Relaxed structures: ZrSe2 on PbI2

In the stack, the two sheets are strained by up to about 3% to share a cell.

The stack (I18Pb9Se26Zr13), relaxed in r2SCAN+rVV10:
66
Lattice="13.6913 0 0 -6.8457 11.857 0 0 0 24.4922" pbc="T T F"
I 0.001 2.635 6.999
I 4.564 2.634 6.999
I 9.128 2.635 6.999
I -2.282 6.588 6.999
I 2.282 6.587 7
I 6.845 6.587 6.999
I -4.564 10.539 6.999
I 0 10.539 6.999
I 4.564 10.54 6.999
Pb 0 -0.001 8.886
Pb 4.563 0.002 8.885
Pb 9.127 0.001 8.884
Pb 2.281 3.951 8.883
Pb 6.846 3.953 8.885
Pb 11.408 3.95 8.884
Pb -4.563 7.905 8.885
Pb -0.001 7.905 8.88
Pb 4.567 7.904 8.883
I 2.285 1.314 10.777
I 6.842 1.319 10.773
I 11.41 1.319 10.775
I 0.003 5.262 10.759
I 4.572 5.272 10.766
I 9.126 5.267 10.775
I -2.291 9.218 10.766
I 2.28 9.229 10.756
I 6.846 9.227 10.775
Se 8.213 0.471 14.358
Se 4.524 1.386 14.352
Se 0.833 2.3 14.354
Se 10.841 3.214 14.354
Se 7.154 4.122 14.351
Se 3.464 5.034 14.367
Se -0.218 5.952 14.375
Se -3.901 6.862 14.356
Se 6.102 7.766 14.357
Se 2.419 8.678 14.378
Se -1.265 9.596 14.367
Se -4.954 10.507 14.35
Se 5.05 11.416 14.354
Zr 0.309 0.17 15.923
Zr 10.315 1.082 15.924
Zr 6.628 1.994 15.925
Zr 2.942 2.906 15.923
Zr -0.743 3.818 15.925
Zr 9.262 4.732 15.924
Zr 5.575 5.642 15.925
Zr 1.889 6.554 15.932
Zr -1.797 7.468 15.929
Zr 8.21 8.379 15.924
Zr 4.524 9.29 15.926
Zr 0.837 10.203 15.928
Zr -2.851 11.115 15.922
Se 2.415 0.778 17.491
Se 12.421 1.69 17.491
Se 8.736 2.605 17.491
Se 5.049 3.512 17.491
Se 1.363 4.425 17.494
Se -2.325 5.338 17.492
Se 7.682 6.25 17.491
Se 3.998 7.162 17.494
Se 0.308 8.075 17.496
Se -3.377 8.988 17.492
Se 6.632 9.898 17.492
Se 2.945 10.812 17.493
Se -0.743 11.724 17.492
